FeZrN2Cl (F222)

This crystal was built from VZrN2Cl (I-4m2; itself a randomly generated crystal) by replacing V by Fe.

Structure relaxed by PBEsol in a DFT program. Relaxed separately: the machine-learned potential SevenNet-l3i5.

Computing times, on virtual CPUs of a shared Intel Xeon (Granite Rapids) server
Method | k-points | One run
PBEsol | 6×6×6 | 2.8 min on 2 CPUs
SevenNet-l3i5 | n/a | under 1 s on 1 CPU
One run is the wall time to compute the 10-atom cell from scratch, at fixed geometry with those k-points, plus any analysis of its bands, orbitals and charges, which differs between methods.

A machine-learned potential finds that this structure, once disturbed, distorts and gains at least 19 meV per atom. The relaxed crystal lies within 0.1 Å of the higher symmetry I-4m2. In a test of crystals so near a higher symmetry, about one in twenty had stopped over 1 meV per atom short of its minimum. The density of states is a broadened average over interpolated bands, and can be 20% or more from the value at the Fermi level itself. The orbitals' densities at the program's own Fermi level add up to more than the PBEsol density of states. Two such values in three are over 10% too low, and some by half. Bulk FeZrN2Cl was computed with one antiparallel order, which can lower its symmetry. At its relaxed geometry under PBEsol, the parallel order ends about 25 meV per magnetic atom higher, and no other order was tried.

Property | Method and value
Formation energy (eV/atom) | PBEsol gives −0.634, SevenNet-l3i5 gives −0.582
Volume per atom (Å³) | PBEsol gives 14.69, SevenNet-l3i5 gives 15.54
Density of states within 0.4 eV of E_F (states/eV per atom) | PBEsol gives 0.44

It has no band gap in PBEsol, and the states at the Fermi level are mainly Fe d and N p.

At 0 K, SevenNet-l3i5 finds it unstable against strain.

The crystal is orthorhombic (F222). Its 10-atom cell in POSCAR format:
FeZrN2Cl
1.0
3.6164 -3.6164 0
3.5837 3.5837 0
1.8082 -1.8082 5.6676
N Cl Fe Zr
4 2 2 2
Direct
0.3403 0 0.3194
0.6597 0 0.6806
0.8403 0.5 0.3194
0.1597 0.5 0.6806
0 0 0
0.5 0.5 0
0.5 0 0
0 0.5 0
0 0.25 0.5
0.5 0.75 0.5